Relaxed point defects in SrCaU2O8 (R-3m)

Each is one defect in a periodic cell, named by the atoms that it adds and removes. Nearby atoms may have rearranged, and its site needn't be the most stable one. Unless it was free, the lattice is the bulk crystal's, which may come from another functional.

Sc in place of one Ca atom (Ca15O128ScSr16U32, charge +1), relaxed in r2SCAN:
192
Lattice="7.7951 -4.5005 -12.0576 0 9.001 -12.0576 7.7951 4.5005 12.0576" pbc="T T T"
O 7.796 4.501 -21.502
U 7.796 2.248 -21.008
U 5.845 5.627 -21.008
U 9.747 5.627 -21.008
O 7.795 2.251 -19.047
O 5.847 5.626 -19.047
O 9.744 5.626 -19.047
Ca 5.849 3.377 -18.086
Ca 9.742 3.377 -18.086
Ca 7.796 6.748 -18.086
O 7.796 4.5 -17.125
O 7.795 0.001 -15.671
O 5.845 3.374 -15.671
O 9.746 3.374 -15.671
O 11.693 6.75 -15.671
O 3.899 6.75 -15.671
O 7.796 6.752 -15.671
U 7.795 4.5 -15.163
O 7.795 2.251 -14.671
O 5.847 5.625 -14.671
O 9.744 5.625 -14.671
O 7.795 -2.242 -13.195
O 5.845 1.131 -13.195
O 9.746 1.131 -13.195
O 3.902 4.496 -13.195
O 7.795 4.5 -13.188
O 11.689 4.496 -13.195
O 1.955 7.872 -13.195
O 5.852 7.875 -13.195
O 9.739 7.875 -13.195
O 13.635 7.872 -13.195
Sr 5.843 -1.119 -12.059
Sr 3.899 2.251 -12.057
Sr 7.795 2.257 -12.056
Sr 1.953 5.62 -12.059
Sr 5.853 5.622 -12.056
Sr 9.739 5.622 -12.056
O 7.795 0.016 -10.913
O 5.848 3.376 -10.903
O 9.744 3.376 -10.902
O 3.912 6.743 -10.913
O 11.68 6.743 -10.913
O 7.796 6.75 -10.905
O 5.848 -1.111 -9.438
O 9.744 -1.11 -9.438
O 3.907 2.255 -9.431
O 7.794 2.29 -9.429
O 11.685 2.256 -9.431
O 1.963 5.619 -9.438
O 5.882 5.609 -9.431
O 9.711 5.607 -9.43
O 13.63 5.619 -9.438
O 3.911 8.993 -9.437
O 7.795 8.99 -9.431
O 11.68 8.992 -9.437
U 1.951 3.372 -8.95
U 13.64 3.372 -8.95
U 3.896 0.003 -8.95
U 7.795 0.005 -8.941
U 11.695 0.004 -8.95
U 5.857 3.381 -8.923
U 9.735 3.382 -8.923
U 3.902 6.749 -8.942
U 7.795 6.739 -8.925
U 11.689 6.749 -8.942
U 5.851 10.127 -8.95
U 9.74 10.126 -8.95
O 7.796 -2.246 -8.444
O 5.855 1.151 -8.424
O 9.735 1.152 -8.424
O 3.926 4.496 -8.425
O 11.666 4.496 -8.425
O 1.953 7.874 -8.445
O 5.867 7.855 -8.423
O 9.724 7.855 -8.423
O 13.638 7.874 -8.445
O 7.795 4.504 -8.309
O 3.9 0.002 -6.989
O 7.795 0.001 -6.981
O 11.69 0.003 -6.989
O 1.953 3.377 -6.989
O 13.639 3.377 -6.989
O 3.899 6.751 -6.981
O 11.692 6.75 -6.981
O 5.847 10.124 -6.989
O 9.743 10.123 -6.988
O 5.937 3.429 -6.919
O 9.656 3.429 -6.92
O 7.795 6.643 -6.913
Ca 3.898 -2.25 -6.03
Ca 5.852 1.134 -6.031
Ca 9.74 1.133 -6.031
Ca 0 4.5 -6.031
Ca 3.906 4.5 -6.032
Sc 7.794 4.527 -6.009
Ca 11.685 4.5 -6.032
Ca 5.85 7.87 -6.031
Ca 9.741 7.87 -6.031
O 5.848 -1.122 -5.07
O 9.744 -1.122 -5.07
O 3.899 2.251 -5.078
O 11.692 2.251 -5.078
O 7.796 2.352 -5.139
O 1.952 5.625 -5.071
O 5.94 5.573 -5.146
O 9.65 5.574 -5.146
O 13.639 5.625 -5.071
O 3.901 8.998 -5.07
O 7.796 8.999 -5.078
O 11.691 8.999 -5.07
O 7.795 4.503 -3.772
O 1.953 1.127 -3.616
O 5.865 1.147 -3.634
O 9.726 1.147 -3.635
O 13.638 1.127 -3.616
O 3.928 4.507 -3.637
O 11.663 4.507 -3.637
O 5.857 7.846 -3.635
O 9.735 7.847 -3.636
O 7.795 11.247 -3.616
U 5.851 -1.126 -3.11
U 9.741 -1.126 -3.11
U 3.902 2.253 -3.118
U 7.796 2.258 -3.137
U 11.689 2.253 -3.118
U 1.95 5.629 -3.11
U 5.854 5.621 -3.135
U 9.737 5.622 -3.135
U 13.64 5.63 -3.11
U 3.895 8.997 -3.11
U 7.796 8.996 -3.118
U 11.696 8.998 -3.11
O 3.91 0.009 -2.623
O 7.796 0.01 -2.629
O 11.681 0.008 -2.623
O 1.963 3.383 -2.623
O 5.884 3.4 -2.631
O 9.705 3.399 -2.631
O 13.627 3.383 -2.623
O 3.908 6.745 -2.628
O 7.797 6.706 -2.629
O 11.683 6.746 -2.628
O 5.847 10.11 -2.623
O 9.743 10.111 -2.623
O 7.795 2.249 -1.158
O 5.845 5.627 -1.155
O 9.746 5.626 -1.155
O 3.912 2.259 -1.148
O 11.678 2.259 -1.148
O 7.795 8.984 -1.148
Sr 0 0 -0.001
Sr 3.905 0 -0.001
Sr 7.796 -0.001 -0.001
Sr 11.686 0 -0.001
Sr 1.953 3.382 -0.001
Sr 5.853 3.379 -0.003
Sr 9.738 3.379 -0.003
Sr 7.796 6.744 -0.002
Sr 3.897 6.751 0.001
Sr 5.843 10.12 -0.001
O 1.956 1.129 1.134
O 5.853 1.126 1.134
O 9.738 1.126 1.134
O 13.635 1.129 1.134
O 3.902 4.505 1.134
O 7.796 4.5 1.128
O 11.69 4.505 1.135
O 5.845 7.871 1.134
O 9.747 7.87 1.134
O 7.796 11.244 1.134
O 5.848 3.376 2.611
O 9.743 3.375 2.611
O 7.796 6.75 2.611
U 7.796 4.501 3.103
O 7.795 2.249 3.611
O 3.899 2.251 3.611
O 11.692 2.251 3.611
O 5.846 5.627 3.611
O 9.745 5.626 3.611
O 7.796 9 3.611
O 7.795 4.5 5.066
Ca 3.898 2.251 6.027
Ca 7.795 2.253 6.025
Ca 5.849 5.624 6.025
Ca 9.742 5.624 6.025
O 5.847 3.375 6.987
O 9.744 3.375 6.987
O 7.796 6.751 6.987
U 5.845 3.374 8.948
U 9.746 3.374 8.948
U 7.795 6.753 8.948
O 7.795 4.501 9.441

Sc in place of one Ca atom (Ca6O56ScSr7U14, charge +1), loosely relaxed in HSE06:
84
Lattice="-9.7438 3.3754 0 -1.9488 10.1261 0 -1.9488 -1.1251 -12.0576" pbc="T T T"
O -3.899 0.007 -10.881
O -9.75 3.364 -10.887
O -5.849 3.386 -10.888
O -11.693 6.747 -10.896
O -7.802 6.742 -10.88
O -3.89 6.745 -10.879
O -9.729 10.118 -10.887
O -7.791 2.248 -9.41
O -3.902 2.265 -9.417
O -9.757 5.611 -9.413
O -5.847 5.666 -9.427
O -11.675 8.993 -9.415
O -7.756 8.977 -9.429
O -3.934 8.979 -9.43
U -9.75 3.372 -8.941
U -5.843 3.379 -8.94
U -11.693 6.749 -8.947
U -7.782 6.751 -8.919
U -3.905 6.757 -8.921
U -9.739 10.117 -8.941
U -5.849 10.111 -8.921
O -5.825 1.099 -8.431
O -1.98 1.099 -8.43
O -7.786 4.524 -8.431
O -3.903 4.533 -8.432
O -9.708 7.861 -8.43
O -11.718 11.244 -8.435
O -5.846 7.875 -8.311
O -9.744 3.378 -7.012
O -5.842 3.37 -7.011
O -1.948 3.374 -7.018
O -9.748 10.123 -7.012
O -7.701 6.798 -6.941
O -3.984 6.805 -6.945
O -5.85 10.012 -6.935
Ca -1.958 1.114 -6.035
Ca -7.783 4.508 -6.033
Ca -3.9 4.512 -6.035
Ca -9.73 7.869 -6.035
Sc -5.847 7.899 -6.007
Ca -7.794 11.236 -6.035
Ca -11.705 11.254 -6.037
O -3.902 2.249 -5.052
O -9.743 5.619 -5.052
O -5.841 5.724 -5.12
O -7.701 8.941 -5.129
O -3.995 8.949 -5.131
O -11.69 9.002 -5.053
O -7.795 2.248 -5.045
O -5.846 7.876 -3.777
O -1.958 1.094 -3.635
O -7.765 4.522 -3.631
O -3.916 4.519 -3.631
O -9.714 7.882 -3.635
O -7.789 11.206 -3.634
O -11.731 11.265 -3.637
U -7.796 2.248 -3.119
U -3.899 2.239 -3.125
U -9.735 5.626 -3.125
U -5.842 5.629 -3.143
U -1.954 5.63 -3.126
U -7.791 8.991 -3.142
U -3.905 8.998 -3.145
O -9.732 3.386 -2.65
O -5.84 3.35 -2.651
O -1.947 3.372 -2.658
O -7.753 6.774 -2.636
O -3.94 6.776 -2.638
O -9.764 10.129 -2.65
O -5.844 10.074 -2.637
O -3.893 2.233 -1.18
O -9.734 5.634 -1.18
O -5.844 5.61 -1.186
O -1.965 5.628 -1.181
O -7.804 9.005 -1.184
O -3.888 9.006 -1.184
O -9.743 12.375 -1.171
Sr -5.843 3.372 -0.004
Sr -1.951 3.373 -0.001
Sr -7.786 6.75 0.001
Sr -3.903 6.76 -0.002
Sr -9.745 10.123 -0.002
Sr -5.84 10.111 -0.002
Sr -1.955 10.123 -0.005

Sc in place of one Ca atom (Ca6O56ScSr7U14, atomic moments summing to 1 μB), loosely relaxed in HSE06:
84
Lattice="-9.7438 3.3754 0 -1.9488 10.1261 0 -1.9488 -1.1251 -12.0576" pbc="T T T"
O -3.901 0.016 -10.881
O -9.751 3.364 -10.891
O -5.849 3.384 -10.896
O -11.694 6.745 -10.896
O -7.812 6.737 -10.871
O -3.88 6.738 -10.88
O -9.729 10.12 -10.889
O -7.795 2.251 -9.421
O -3.905 2.268 -9.421
O -9.766 5.606 -9.411
O -5.843 5.661 -9.434
O -11.668 8.99 -9.417
O -7.76 8.976 -9.431
O -3.932 8.98 -9.436
U -5.843 3.379 -8.951
U -9.752 3.373 -8.947
U -11.693 6.744 -8.947
U -7.779 6.753 -8.918
U -3.905 6.755 -8.93
U -9.742 10.118 -8.945
U -5.854 10.109 -8.928
O -5.839 1.104 -8.443
O -1.983 1.097 -8.428
O -7.781 4.522 -8.44
O -3.899 4.523 -8.439
O -9.711 7.86 -8.43
O -11.716 11.249 -8.438
O -5.84 7.874 -8.316
O -9.734 3.385 -7.021
O -5.841 3.366 -7.019
O -1.947 3.369 -7.017
O -7.722 6.786 -6.956
O -3.958 6.772 -6.969
O -5.876 10.045 -6.961
O -9.757 10.126 -7.016
Ca -1.964 1.081 -6.024
Ca -7.768 4.523 -6.038
Ca -3.9 4.509 -6.037
Ca -9.72 7.868 -6.034
Ca -7.803 11.231 -6.037
Ca -11.738 11.264 -6.025
Sc -5.794 7.919 -5.936
O -4.046 8.923 -5.21
O -3.905 2.234 -5.06
O -7.807 2.261 -5.055
O -9.736 5.615 -5.05
O -5.812 5.736 -5.143
O -11.689 8.999 -5.052
O -7.704 8.955 -5.133
O -5.893 7.85 -3.775
O -7.716 4.546 -3.663
O -3.919 4.491 -3.653
O -7.814 11.219 -3.655
O -1.952 1.129 -3.618
O -9.71 7.883 -3.646
O -11.701 11.254 -3.621
U -7.793 2.248 -3.12
U -3.898 2.238 -3.128
U -9.726 5.628 -3.116
U -5.839 5.629 -3.147
U -1.956 5.63 -3.119
U -7.796 8.995 -3.135
U -3.913 8.997 -3.12
O -9.663 3.427 -2.655
O -5.836 3.342 -2.64
O -1.943 3.402 -2.64
O -3.955 6.726 -2.643
O -7.779 6.768 -2.609
O -9.75 10.112 -2.631
O -5.893 10.088 -2.643
O -3.887 2.237 -1.177
O -9.745 5.639 -1.164
O -5.855 5.602 -1.176
O -1.964 5.64 -1.169
O -7.805 8.999 -1.166
O -9.734 12.365 -1.165
O -3.885 9.006 -1.098
Sr -5.843 3.372 -0.014
Sr -1.952 3.377 -0.007
Sr -7.787 6.749 -0.007
Sr -3.911 6.776 -0.017
Sr -9.739 10.121 -0.007
Sr -5.827 10.101 -0.016
Sr -1.965 10.114 -0.019
